Relaxed point defects in SnAg2HgTe2S2 (P1)

Each is one defect in a periodic cell, named by the atoms that it adds and removes. Nearby atoms may have rearranged, and its site needn't be the most stable one. Unless it was free, the lattice is the bulk crystal's, which may come from another functional.

One interstitial Hg atom (Ag12Hg7S12Sn6Te12, charge +1, atomic moments summing to 0.7 μB), loosely relaxed in r2SCAN+rVV10:
49
Lattice="-7.4276 -6.7118 -5.5487 0.1966 10.0917 -5.5475 4.9079 -2.2959 -10.9941" pbc="T T T"
S -1.132 2.545 -20.083
Hg -0.028 3.449 -17.924
Hg -2.209 -1.964 -17.772
Te -3.473 0.393 -17.162
Te -2.392 -3.944 -15.873
Te 0.163 1.67 -15.802
Ag -2.403 1.469 -14.758
S -3.456 3.734 -14.683
S 1.252 -1.999 -14.537
S 3.688 3.701 -14.303
Sn -1.044 -2.54 -13.917
Sn -3.615 -8.027 -13.838
Sn 1.393 3.087 -13.764
S -2.363 -0.584 -13.302
S 0.121 5.064 -13.155
Hg -4.872 -1.058 -12.57
Hg 2.507 -0.939 -12.501
Hg -2.399 4.604 -12.484
Te -5.522 1.6 -11.805
Te -0.985 -4.099 -11.633
Te 1.379 1.406 -11.593
Ag -3.59 -4.923 -11.29
Ag -1.156 0.323 -11.333
Ag 1.418 6.066 -11.287
Te -2.46 2.671 -10.496
Te -4.955 -2.674 -10.315
Te 2.37 -2.632 -10.218
Ag 2.506 2.536 -9.229
Ag -0.149 -3.071 -9.088
Ag -4.933 2.653 -9.143
S 1.344 4.738 -9.097
S -1.22 -0.84 -9.039
Sn -0.923 3.975 -8.595
Sn -5.938 -6.854 -8.514
Sn -3.505 -1.353 -8.374
S -2.37 5.881 -7.972
S -4.727 0.663 -7.698
S 2.576 0.673 -7.589
Hg 0.104 0.038 -6.969
Hg -0.89 8.215 -6.755
Te -0.911 2.547 -6.206
Te -3.489 -2.986 -6.117
Ag -6.045 -4.004 -5.819
Ag -3.472 1.592 -5.743
Ag -1.601 5.65 -5.657
Te 0.03 -1.649 -4.776
Ag -2.517 -1.934 -3.67
Ag -0.107 3.787 -3.711
S 0.127 1.757 -2.209

One interstitial Sn atom (Ag12Hg6S12Sn7Te12, charge +4), loosely relaxed in r2SCAN+rVV10:
49
Lattice="-7.4276 -6.7118 -5.5487 0.1966 10.0917 -5.5475 4.9079 -2.2959 -10.9941" pbc="T T T"
S -1.204 2.408 -19.874
Hg -2.273 -2.063 -18.267
Hg 1.47 3.224 -17.367
Te -3.471 0.191 -17.152
Te -2.349 -3.636 -15.713
Te 0.088 1.696 -15.731
Ag -2.534 1.516 -14.858
S -3.736 3.655 -14.73
Sn -0.406 -5.347 -14.494
S 1.231 -2.048 -14.501
S 3.778 3.422 -14.473
Sn -1.091 -2.149 -13.688
Sn 1.512 2.925 -13.648
S 0.2 4.936 -13.188
S -2.339 -0.215 -13.07
Hg -2.289 4.313 -12.704
Hg 2.576 -1.141 -12.464
Hg -4.904 -0.916 -12.499
Te -0.952 -4.269 -11.802
Te -5.86 1.534 -11.692
Te 1.589 1.277 -11.479
Ag -3.523 -5.108 -11.367
Ag 1.384 5.983 -11.271
Ag -1.001 0.505 -11.069
Te -4.804 -2.782 -10.462
Te 2.341 -2.867 -10.282
Te -2.239 2.893 -10.332
Ag -4.735 2.651 -9.314
Ag -0.207 -3.223 -9.142
Ag 2.597 2.426 -9.092
S 1.575 4.684 -9.075
S -1.239 -1.003 -9.043
Sn -0.721 4.207 -8.456
Sn -3.567 -1.376 -8.433
Sn 3.604 -1.516 -8.252
S -1.732 6.411 -7.824
S -4.716 0.675 -7.739
S 2.489 0.51 -7.555
Hg -0.087 0.166 -7.033
Te -3.798 -3.311 -6.408
Te -1.038 2.602 -6.214
Ag -6.227 -4.897 -5.736
Ag -3.593 1.592 -5.679
Ag -0.932 7.238 -5.482
Te -0.139 -1.756 -4.987
Ag -2.766 -2.053 -4.158
Ag 0.124 3.604 -3.842
Sn 1.24 -0.411 -2.965
S 0.043 1.626 -2.341

One interstitial Sn atom (Ag12Hg6S12Sn7Te12, charge +2), loosely relaxed in r2SCAN+rVV10:
49
Lattice="-7.4276 -6.7118 -5.5487 0.1966 10.0917 -5.5475 4.9079 -2.2959 -10.9941" pbc="T T T"
S -1.136 2.4 -20.07
Hg -0.189 3.465 -17.954
Hg -2.454 -2.175 -17.829
Te -3.427 0.278 -17.051
Ag 3.712 4.677 -16.401
Te 0.078 1.666 -15.873
Te -2.426 -3.999 -15.758
Ag -2.402 1.435 -14.639
S -3.472 3.684 -14.566
S 1.076 -1.553 -14.444
S 3.814 3.385 -14.325
Sn -1.115 -2.461 -13.89
Sn -3.59 -8.223 -13.769
Sn 1.466 2.94 -13.842
S -2.471 -0.563 -13.17
S 0.228 4.939 -13.158
Hg -4.966 -1.035 -12.453
Hg -2.222 4.468 -12.409
Hg 2.509 -0.946 -12.17
Te -6.044 1.439 -11.745
Te -0.921 -4.058 -11.628
Te 1.37 1.439 -11.509
Ag -3.465 -5.097 -11.297
Ag -1.186 0.416 -11.28
Ag 1.483 5.886 -11.233
Te -4.903 -2.863 -10.38
Te -2.439 2.744 -10.283
Te 2.369 -2.858 -10.13
Ag -4.994 2.45 -9.227
S -1.28 -0.945 -9.068
Ag 2.495 2.447 -9.057
Ag -0.181 -3.14 -8.983
S 1.312 4.643 -9.001
Sn -5.936 -6.974 -8.412
Sn -3.58 -1.479 -8.415
Sn -0.94 4.04 -8.349
S -4.883 0.478 -7.733
S -2.278 5.963 -7.586
S 2.602 0.49 -7.531
Hg 0.061 0.091 -7.155
Te -3.52 -3.104 -6.166
Te -0.969 2.439 -6.099
Ag -3.606 1.698 -6.004
Ag -6.098 -4.034 -5.734
Ag -2.664 -0.831 -4.933
Te 0.097 -1.708 -4.839
Ag 0.051 3.51 -3.655
Sn -1.714 -1.703 -2.322
S 0.097 1.599 -2.094

S in place of one Ag atom (Ag11Hg6S13Sn6Te12, charge +1), loosely relaxed in r2SCAN+rVV10:
48
Lattice="-7.4276 -6.7118 -5.5487 0.1966 10.0917 -5.5475 4.9079 -2.2959 -10.9941" pbc="T T T"
S -1.183 2.476 -20.058
Hg -2.565 -2.168 -17.874
Hg -0.455 3.535 -17.848
Te -3.575 0.302 -17.19
Te -2.356 -4.029 -15.854
Te 0.172 1.685 -15.914
S 1.252 -2.007 -14.756
Ag -2.36 1.394 -14.817
S -3.658 3.543 -14.72
S 3.76 3.473 -14.43
Sn -0.999 -2.478 -14.029
Sn -3.683 -8.214 -13.921
Sn 1.413 3.077 -13.845
S -2.33 -0.572 -13.285
S 0.06 4.954 -13.114
Hg 2.399 -1.092 -12.691
Hg -4.853 -1.115 -12.628
Hg -2.651 4.604 -12.632
Te -0.98 -3.954 -11.659
Te 1.448 1.333 -11.692
Te -5.497 1.433 -11.688
Ag -1.179 0.549 -11.355
Ag -3.513 -5.031 -11.291
Ag 1.255 6.115 -11.207
Te -4.964 -2.79 -10.391
Te 2.379 -2.773 -10.375
Te -2.478 2.878 -10.374
S -1.276 -0.988 -9.204
Ag 2.571 2.234 -9.222
S 1.544 4.524 -9.163
Ag -0.014 -3.148 -8.975
Ag -4.944 2.593 -9.016
Sn -0.768 4.078 -8.54
Sn -6.12 -7.06 -8.362
Sn -3.592 -1.426 -8.439
S -4.899 0.51 -7.718
Hg -0.06 0.31 -7.465
S 2.539 0.458 -7.497
S -1.381 6.209 -7.354
Te -3.349 -2.949 -6.151
Te -0.932 2.558 -6.19
Ag -3.516 1.6 -5.957
Ag -5.889 -3.997 -5.821
Ag -0.557 7.509 -5.171
Te -0.325 -1.703 -4.681
Ag -0.006 3.563 -3.586
S -2.086 -2.338 -3.031
S 0.112 1.63 -2.04

S in place of one Hg atom (Ag12Hg5S13Sn6Te12, charge +2), relaxed in r2SCAN+rVV10:
48
Lattice="-7.4276 -6.7118 -5.5487 0.1966 10.0917 -5.5475 4.9079 -2.2959 -10.9941" pbc="T T T"
S -1.375 2.512 -19.77
S 0.996 3.61 -18.14
Hg -2.349 -2.227 -17.84
Te -3.569 0.189 -17.285
Ag 1.155 -0.774 -16.588
Te 0.291 2.024 -16.262
Te -2.309 -3.991 -15.741
Ag -2.352 1.498 -15.187
S 1.153 -2.078 -14.406
S 3.977 3.409 -14.437
S -3.511 3.615 -14.433
Sn 1.59 3.091 -13.975
Sn -1.195 -2.395 -13.775
S 0.415 5.154 -13.351
S -2.217 -0.227 -13.334
Hg -4.675 -0.811 -12.716
Hg 2.741 -0.864 -12.583
Hg -1.9 4.658 -12.438
Te 1.286 1.381 -11.825
Te -5.687 1.467 -11.563
Te -1.946 -4.02 -11.487
Ag -4.112 -6.06 -11.236
Ag -1.308 0.577 -11.066
Ag 1.34 5.916 -11.12
Te -4.426 -2.852 -10.64
Te 2.299 -2.813 -10.582
Te -2.485 2.995 -10.26
Ag -0.227 -3.096 -9.525
Ag 2.483 2.361 -9.481
S -1.252 -0.867 -8.971
Ag -5.062 2.714 -8.988
S 1.423 4.587 -8.974
Sn 3.597 -1.593 -8.463
Sn -5.996 -7.06 -8.295
Sn -3.511 -1.408 -8.296
Sn -0.864 4.096 -8.321
S 2.317 0.415 -7.871
S -4.795 0.581 -7.721
S -1.913 6.266 -7.401
Hg -0.028 -0.043 -6.822
Te -3.593 -3.176 -6.15
Te -1.081 2.436 -6.104
Ag -6.112 -4.293 -5.47
Ag -0.765 7.386 -5.265
Te -0.04 -1.751 -4.646
Ag 0.165 3.49 -3.918
Ag -2.655 -2.035 -3.749
S 0.319 1.756 -2.14

S in place of one Hg atom (Ag12Hg5S13Sn6Te12, charge +1, atomic moments summing to 0.6 μB), loosely relaxed in r2SCAN+rVV10:
48
Lattice="-7.4276 -6.7118 -5.5487 0.1966 10.0917 -5.5475 4.9079 -2.2959 -10.9941" pbc="T T T"
S -1.321 2.539 -19.875
S 1.09 3.512 -18.159
Hg -2.353 -2.178 -17.896
Te -3.525 0.246 -17.285
Te 0.303 2.034 -16.219
Te -2.394 -3.963 -15.818
Ag -2.397 1.387 -15.055
S -3.515 3.604 -14.568
S 1.188 -2.124 -14.505
S 3.857 3.496 -14.444
Sn 1.504 3.122 -13.908
Sn -1.122 -2.531 -13.824
S -2.199 -0.399 -13.3
S 0.259 5.121 -13.258
Hg -4.669 -0.962 -12.551
Hg 2.615 -1.019 -12.56
Hg -2.178 4.583 -12.5
Te 1.355 1.363 -11.784
Te -1.432 -4.283 -11.709
Te -5.659 1.479 -11.634
Ag -3.919 -5.407 -11.313
Ag 1.387 5.967 -11.177
Ag -1.244 0.518 -11.121
Te -4.718 -2.793 -10.426
Te 2.294 -2.792 -10.425
Te -2.471 2.933 -10.239
Ag -0.302 -3.177 -9.497
Ag 2.463 2.394 -9.341
Ag -5.073 2.685 -9.063
S -1.277 -0.915 -8.995
S 1.436 4.658 -8.992
Sn 3.657 -1.482 -8.413
Sn -6.005 -7.014 -8.344
Sn -3.55 -1.408 -8.287
Sn -0.803 4.031 -8.335
S 2.32 0.468 -7.771
S -4.804 0.608 -7.703
S -1.836 6.195 -7.384
Hg -0.08 -0.079 -6.871
Te -3.611 -3.148 -6.108
Te -1.043 2.44 -6.083
Ag -6.161 -4.214 -5.565
Ag -3.698 1.61 -5.649
Ag -0.754 7.441 -5.329
Te -0.023 -1.747 -4.669
Ag 0.141 3.624 -3.827
Ag -2.596 -2.101 -3.667
S 0.192 1.724 -2.177

Te in place of one Ag atom (Ag11Hg6S12Sn6Te13, charge +3), relaxed in r2SCAN+rVV10:
48
Lattice="-7.4276 -6.7118 -5.5487 0.1966 10.0917 -5.5475 4.9079 -2.2959 -10.9941" pbc="T T T"
S -1.17 2.44 -20.139
Hg 0.004 3.384 -18.078
Hg -2.662 -2.104 -17.944
Te -3.563 0.385 -17.108
Te -2.406 -3.95 -15.906
Te 0.076 1.702 -15.891
S 1.232 -1.759 -14.669
Ag -2.432 1.522 -14.716
S 3.79 3.589 -14.562
S -3.607 3.722 -14.616
Sn -1.111 -2.436 -14
Sn -3.645 -8.179 -13.892
Sn 1.51 3.021 -13.937
S -2.339 -0.494 -13.231
S 0.2 4.997 -13.239
Hg -2.079 4.029 -12.565
Hg -4.832 -1.067 -12.475
Hg 2.63 -0.955 -12.302
Te -0.876 -4.12 -11.799
Te -5.849 1.399 -11.657
Te 1.406 1.428 -11.662
Ag -3.455 -5.046 -11.355
Ag -1.144 0.395 -11.22
Ag 1.413 5.899 -11.242
Te 2.408 -2.862 -10.307
Te -4.784 -2.795 -10.268
Te -2.44 2.699 -10.219
Ag -0.13 -3.126 -9.19
Ag 2.527 2.357 -9.203
Ag -5.031 2.492 -9.155
S -1.221 -0.927 -9
S 1.441 4.608 -9.029
Sn -0.815 4.001 -8.391
Sn -6.031 -6.978 -8.262
Sn -3.535 -1.305 -8.298
S -2.163 5.92 -7.676
S 2.579 0.52 -7.558
S -4.922 0.561 -7.613
Hg 0.052 0.105 -7.039
Te -3.305 -3.171 -6.09
Te -0.883 2.505 -6.07
Ag -3.516 1.773 -5.995
Ag -5.913 -3.939 -5.785
Ag -1.029 7.19 -5.833
Te -0.008 -1.757 -4.755
Ag 0.089 3.718 -3.656
Te -2.709 -1.847 -3.512
S 0.16 1.75 -2.114

Te in place of one Ag atom (Ag11Hg6S12Sn6Te13, charge +1), loosely relaxed in r2SCAN+rVV10:
48
Lattice="-7.4276 -6.7118 -5.5487 0.1966 10.0917 -5.5475 4.9079 -2.2959 -10.9941" pbc="T T T"
S -1.135 2.44 -20.078
Hg 0.146 3.314 -18.03
Hg -2.573 -2.177 -17.934
Te -3.581 0.278 -17.109
Te -2.325 -3.98 -15.839
Te 0.117 1.627 -15.84
S -3.681 3.526 -14.763
Ag -2.414 1.372 -14.735
S 1.246 -1.595 -14.511
S 3.78 3.506 -14.496
Sn -1.022 -2.418 -13.965
Sn 1.469 3.038 -13.875
Sn -3.613 -8.183 -13.801
S -2.372 -0.57 -13.184
S 0.104 4.957 -13.25
Hg -2.545 4.51 -12.693
Hg -4.987 -1.02 -12.545
Hg 2.774 -0.807 -12.166
Te -0.794 -4.163 -11.791
Te -5.734 1.49 -11.676
Te 1.414 1.485 -11.577
Ag -3.371 -5.084 -11.365
Ag -1.145 0.481 -11.284
Ag 1.281 5.983 -11.294
Te -4.835 -2.847 -10.468
Te -2.419 2.829 -10.411
Te 2.523 -2.81 -10.266
Ag -0.014 -3.157 -9.187
S -1.226 -0.974 -9.143
Ag 2.613 2.406 -9.112
Ag -4.864 2.55 -9.092
S 1.4 4.625 -9.087
Sn -3.547 -1.444 -8.478
Sn -0.878 4.037 -8.465
Sn -6.148 -7.064 -8.423
S -4.902 0.473 -7.763
S 2.559 0.498 -7.519
S -2.052 5.897 -7.432
Hg -0.033 0.075 -7.163
Te -3.332 -3.042 -6.229
Te -0.964 2.466 -6.175
Ag -3.575 1.589 -5.994
Ag -5.894 -4.008 -5.767
Ag -0.81 7.206 -5.626
Te -0.369 -1.734 -4.737
Ag 0.065 3.642 -3.781
Te -2.644 -1.671 -2.946
S 0.222 1.742 -2.159

Te in place of one Ag atom (Ag11Hg6S12Sn6Te13, charge +2, atomic moments summing to 0.7 μB), loosely relaxed in r2SCAN+rVV10:
48
Lattice="-7.4276 -6.7118 -5.5487 0.1966 10.0917 -5.5475 4.9079 -2.2959 -10.9941" pbc="T T T"
S -1.145 2.417 -20.145
Hg 0.021 3.262 -18.054
Hg -2.563 -2.155 -17.968
Te -3.557 0.301 -17.129
Te -2.363 -3.973 -15.884
Te 0.09 1.636 -15.834
Ag -2.453 1.401 -14.731
S -3.644 3.591 -14.708
S 3.779 3.553 -14.55
S 1.257 -1.704 -14.536
Sn -1.058 -2.436 -13.984
Sn 1.472 3.065 -13.911
Sn -3.614 -8.181 -13.846
S -2.358 -0.556 -13.195
S 0.112 4.978 -13.227
Hg -2.469 4.44 -12.596
Hg -4.942 -1.029 -12.516
Hg 2.725 -0.815 -12.221
Te -0.779 -4.176 -11.821
Te -5.813 1.456 -11.676
Te 1.413 1.509 -11.608
Ag -3.371 -5.074 -11.366
Ag -1.12 0.419 -11.262
Ag 1.332 5.982 -11.283
Te -4.781 -2.831 -10.397
Te -2.394 2.763 -10.367
Te 2.434 -2.795 -10.286
Ag -0.096 -3.168 -9.184
Ag -4.891 2.51 -9.153
S -1.212 -0.962 -9.087
Ag 2.586 2.398 -9.125
S 1.416 4.632 -9.071
Sn -6.099 -7.022 -8.366
Sn -3.533 -1.401 -8.399
Sn -0.848 4.011 -8.445
S -4.874 0.515 -7.694
S 2.584 0.506 -7.525
S -2.149 5.851 -7.504
Hg 0.005 0.078 -7.111
Te -3.304 -3.059 -6.162
Te -0.912 2.479 -6.138
Ag -3.525 1.642 -5.95
Ag -5.867 -3.964 -5.804
Ag -0.965 7.242 -5.748
Te -0.254 -1.738 -4.729
Ag 0.1 3.696 -3.742
Te -2.658 -1.769 -3.036
S 0.201 1.766 -2.148

Te in place of one Hg atom (Ag12Hg5S12Sn6Te13, charge +2), loosely relaxed in r2SCAN+rVV10:
48
Lattice="-7.4276 -6.7118 -5.5487 0.1966 10.0917 -5.5475 4.9079 -2.2959 -10.9941" pbc="T T T"
S -1.422 2.394 -20.132
Te 0.537 3.337 -18.566
Hg -2.339 -2.215 -18.007
Te -3.448 0.225 -17.207
Te -0.01 1.887 -15.996
Te -2.464 -3.948 -15.826
Ag -2.529 1.263 -14.718
S 1.271 -2.058 -14.561
S -3.539 3.544 -14.58
S 3.86 3.469 -14.516
Sn -1.017 -2.567 -13.925
Sn 1.526 3.104 -13.923
S 0.217 5.033 -13.2
S -2.2 -0.587 -13.121
Hg -4.757 -1 -12.468
Hg 2.554 -1.001 -12.516
Hg -2.298 4.547 -12.543
Te -0.991 -4.478 -11.743
Te 1.417 1.418 -11.738
Te -5.694 1.474 -11.653
Ag -3.615 -5.3 -11.279
Ag 1.418 5.998 -11.228
Ag -1.149 0.556 -11.116
Te -4.723 -2.84 -10.388
Te 2.29 -2.788 -10.373
Te -2.357 2.949 -10.235
Ag -0.23 -3.159 -9.217
Ag 2.402 2.432 -9.24
Ag -4.888 2.643 -9.155
S -1.254 -0.927 -9.03
S 1.427 4.719 -8.995
Sn -6.044 -7.025 -8.363
Sn 3.532 -1.484 -8.29
Sn -3.545 -1.412 -8.333
Sn -0.828 4.197 -8.302
S -4.775 0.597 -7.689
S 2.402 0.552 -7.615
S -1.861 6.356 -7.465
Hg -0.113 0.045 -6.907
Te -3.531 -3.102 -6.13
Te -1.05 2.532 -6.106
Ag -6.119 -4.01 -5.741
Ag -3.697 1.73 -5.679
Ag -0.796 7.412 -5.41
Te 0.003 -1.704 -4.759
Ag 0.156 3.58 -3.791
Ag -2.549 -2.024 -3.682
S 0.145 1.684 -2.162

Te in place of one Hg atom (Ag12Hg5S12Sn6Te13, charge +1, atomic moments summing to 0.7 μB), loosely relaxed in r2SCAN+rVV10:
48
Lattice="-7.4276 -6.7118 -5.5487 0.1966 10.0917 -5.5475 4.9079 -2.2959 -10.9941" pbc="T T T"
S -1.471 2.361 -20.279
Te 0.528 3.502 -18.969
Hg -2.377 -2.199 -17.997
Te -3.423 0.241 -17.154
Ag 1.155 -0.502 -16.638
Te 0.011 1.938 -15.958
Te -2.436 -3.93 -15.801
Ag -2.388 1.268 -14.673
S -3.544 3.507 -14.57
S 1.252 -2.025 -14.543
S 3.831 3.445 -14.455
Sn -1.019 -2.562 -13.865
Sn 1.481 3.026 -13.89
S -2.233 -0.608 -13.065
S 0.231 5.008 -13.15
Hg -2.295 4.542 -12.56
Hg -4.79 -1.014 -12.462
Hg 2.51 -1.02 -12.479
Te -0.893 -4.562 -11.797
Te -5.715 1.465 -11.659
Te 1.448 1.41 -11.645
Ag -3.541 -5.275 -11.24
Ag 1.439 6.014 -11.202
Ag -1.142 0.592 -11.111
Te -4.741 -2.856 -10.376
Te 2.298 -2.812 -10.326
Te -2.382 2.976 -10.224
Ag -0.209 -3.189 -9.173
Ag 2.456 2.423 -9.179
S -1.25 -0.949 -9.052
Ag -4.923 2.602 -9.143
S 1.435 4.692 -8.994
Sn -6.055 -7.046 -8.375
Sn -3.548 -1.398 -8.35
Sn 3.555 -1.5 -8.257
Sn -0.838 4.238 -8.295
S -4.783 0.592 -7.656
S 2.45 0.545 -7.56
S -1.814 6.379 -7.49
Hg -0.086 0.052 -6.938
Te -3.535 -3.092 -6.162
Te -1.079 2.516 -6.133
Ag -6.149 -3.955 -5.86
Ag -0.818 7.356 -5.378
Te -0.008 -1.696 -4.79
Ag 0.119 3.572 -3.823
Ag -2.573 -1.975 -3.708
S 0.095 1.65 -2.211

Ag in place of one S atom (Ag13Hg6S11Sn6Te12, charge +1), loosely relaxed in r2SCAN+rVV10:
48
Lattice="-7.4276 -6.7118 -5.5487 0.1966 10.0917 -5.5475 4.9079 -2.2959 -10.9941" pbc="T T T"
S -1.097 2.429 -19.784
Hg -2.353 -2.228 -17.921
Hg 1.548 3.915 -17.94
Te -3.512 0.172 -17.164
Ag 1.116 -0.557 -16.779
Te 0.112 2.021 -16.172
Ag 3.819 4.964 -16.246
Te -2.413 -3.984 -15.784
Ag -2.341 1.357 -14.903
S 1.07 -1.727 -14.45
S -3.526 3.53 -14.458
S 3.737 3.358 -14.375
Sn 1.362 2.948 -13.883
Sn -3.574 -8.248 -13.825
Sn -1.119 -2.544 -13.795
S -2.347 -0.505 -13.204
S 0.222 5.022 -13.223
Hg -4.787 -1.137 -12.601
Hg 2.589 -0.993 -12.382
Hg -2.202 4.567 -12.395
Te -1.012 -4.529 -11.846
Te -6.019 1.279 -11.766
Te 1.341 1.377 -11.593
Ag -3.628 -5.307 -11.156
Ag -1.222 0.429 -11.167
Ag 1.422 5.774 -11.163
Te -4.831 -2.872 -10.405
Te 2.307 -2.759 -10.256
Te -2.38 2.838 -10.219
Ag -0.357 -3.333 -9.473
Ag -5.009 2.54 -9.375
S -1.301 -1.064 -9.061
Ag 2.498 2.344 -9.149
S 1.259 4.507 -8.967
Sn -3.619 -1.468 -8.354
Sn -6.045 -7.006 -8.34
Sn -1.104 4.295 -8.201
Ag -0.987 7.128 -8.069
S -4.832 0.565 -7.774
S 2.537 0.43 -7.562
Hg 0.002 0.07 -7.195
Te -1.101 2.399 -6.155
Te -3.696 -3.134 -6.134
Ag -6.219 -4.266 -5.489
Te 0.062 -1.735 -4.796
Ag -2.588 -1.279 -4.409
Ag 0.034 3.509 -3.852
S 0.149 1.696 -2.107

Ag in place of one S atom (Ag13Hg6S11Sn6Te12, charge -1), loosely relaxed in r2SCAN+rVV10:
48
Lattice="-7.4276 -6.7118 -5.5487 0.1966 10.0917 -5.5475 4.9079 -2.2959 -10.9941" pbc="T T T"
S -1.109 2.423 -19.752
Hg 1.57 4.786 -18.193
Hg -2.432 -2.262 -17.927
Te -3.521 0.157 -17.163
Ag 0.999 -0.327 -16.705
Te 0.167 2.312 -16.293
Ag 3.798 5.133 -16.119
Te -2.263 -4.037 -15.818
Ag -2.077 1.328 -15.059
S 1.032 -1.821 -14.56
S -3.506 3.443 -14.505
S 3.73 3.364 -14.395
Sn 1.347 2.99 -13.916
Sn -3.594 -8.203 -13.766
Sn -1.186 -2.513 -13.766
S -2.357 -0.428 -13.269
S 0.244 5.037 -13.146
Hg -4.783 -1.234 -12.787
Hg 2.543 -1.13 -12.56
Hg -2.18 4.347 -12.427
Te -1.272 -4.461 -11.809
Te -5.966 1.201 -11.754
Te 1.326 1.262 -11.744
Ag -1.254 0.383 -11.141
Ag -3.88 -5.115 -10.982
Ag 1.391 5.827 -11.033
Te -5.031 -2.665 -10.347
Te 2.254 -2.622 -10.196
Te -2.343 2.783 -10.175
Ag -0.404 -3.419 -9.461
Ag 2.654 1.973 -9.36
Ag -4.98 2.53 -9.291
S 1.541 4.215 -9.101
S -1.326 -1.094 -9.028
Sn -6.023 -7.07 -8.33
Sn -3.641 -1.437 -8.295
Sn -0.857 4.405 -8.303
Ag -0.694 7.125 -7.9
S -4.841 0.591 -7.658
S 2.531 0.436 -7.435
Hg -0.064 0.111 -7.164
Te -3.597 -3.25 -6.183
Te -1.178 2.434 -6.222
Ag -6.123 -4.349 -5.482
Te 0.002 -1.733 -4.77
Ag -2.714 -1.658 -4.112
Ag -0.14 3.395 -3.847
S 0.167 1.628 -2.067

Ag in place of one Te atom (Ag13Hg6S12Sn6Te11, charge +1), loosely relaxed in r2SCAN+rVV10:
48
Lattice="-7.4276 -6.7118 -5.5487 0.1966 10.0917 -5.5475 4.9079 -2.2959 -10.9941" pbc="T T T"
S -1.103 2.411 -20.062
Hg -2.527 -2.151 -17.978
Hg 0.076 3.406 -17.975
Te -3.66 0.293 -17.181
Te -2.271 -3.998 -15.907
Te 0.097 1.604 -15.867
Ag -2.461 1.345 -14.819
S -3.728 3.5 -14.674
S 1.328 -2.034 -14.469
S 3.767 3.535 -14.546
Sn -3.613 -8.185 -13.907
Sn -1.01 -2.552 -13.885
Sn 1.456 3.026 -13.92
S 0.068 4.938 -13.262
S -2.338 -0.608 -13.248
Hg -2.597 4.467 -12.633
Hg 2.739 -0.934 -12.431
Hg -4.849 -0.913 -12.344
Te -5.877 1.575 -11.87
Te 1.459 1.418 -11.659
Te -1.025 -4.191 -11.639
Ag -1.117 0.462 -11.355
Ag 1.304 5.749 -11.282
Ag -3.58 -5.159 -11.228
Te -2.383 2.818 -10.389
Te -4.83 -2.784 -10.269
Te 2.434 -2.793 -10.337
Ag -4.914 2.476 -9.268
Ag 2.561 2.579 -9.29
Ag -0.046 -3.105 -9.121
S -1.198 -0.897 -9.141
S 1.342 4.765 -8.978
Sn -0.943 4.119 -8.406
Sn -3.481 -1.342 -8.331
S -4.834 0.576 -7.666
S 2.64 0.587 -7.676
S -2.201 6.048 -7.572
Hg 0.123 0.275 -7.33
Te -2.986 -2.946 -6.082
Te -0.968 2.493 -6.102
Ag -5.873 -4.065 -5.774
Ag -3.547 1.519 -5.741
Ag -0.923 7.239 -5.725
Ag -0.504 -1.828 -5.111
Ag 0.026 3.632 -3.641
Ag -2.75 -2.012 -3.27
Sn 1.094 -0.507 -3.255
S 0.291 1.624 -2.183

Ag in place of one Te atom (Ag13Hg6S12Sn6Te11, charge -1), relaxed in r2SCAN+rVV10:
48
Lattice="-7.4276 -6.7118 -5.5487 0.1966 10.0917 -5.5475 4.9079 -2.2959 -10.9941" pbc="T T T"
S -1.079 2.525 -19.779
Hg -2.286 -2.246 -17.929
Te -3.458 0.209 -17.269
Te 0.439 1.892 -16.191
Te -2.191 -3.948 -15.778
Ag -2.095 1.59 -15.212
S 1.244 -2.113 -14.58
S -3.591 3.558 -14.581
S 3.88 3.414 -14.461
Sn -3.54 -8.262 -13.952
Sn 1.564 2.845 -13.877
Sn -1.024 -2.56 -13.566
S -2.242 -0.305 -13.55
S 0.313 4.826 -13.114
Hg -4.605 -0.774 -12.799
Hg 2.615 -1.159 -12.652
Hg -2.269 4.453 -12.508
Te 1.46 1.196 -11.672
Te -5.962 1.395 -11.689
Ag -1.163 0.228 -11.336
Ag -3.751 -5.225 -11.242
Ag 1.429 5.98 -11.157
Hg -0.876 -5.543 -11.029
Ag -1.917 -3.008 -11.014
Te -4.768 -2.661 -10.572
Te 2.499 -2.895 -10.405
Te -2.237 2.721 -10.337
Ag 2.639 2.455 -9.427
Ag -4.843 2.717 -9.388
Ag 0.124 -3.315 -9.079
S -1.206 -1.154 -9.102
S 1.394 4.592 -9.001
Sn -6.074 -7.082 -8.383
Sn -3.557 -1.455 -8.365
Sn -0.949 4.229 -8.369
S -4.74 0.609 -7.86
S 2.675 0.517 -7.774
S -2.318 6.079 -7.7
Hg 0.277 0.047 -7.022
Te -1.063 2.374 -6.277
Te -3.543 -3.17 -6.192
Ag -3.699 1.471 -5.733
Ag -1.06 6.929 -5.717
Ag -6.129 -4.232 -5.548
Te -0.04 -1.695 -4.833
Ag 0.044 3.477 -3.954
Ag -2.606 -2.078 -3.682
S 0.229 1.701 -2.172
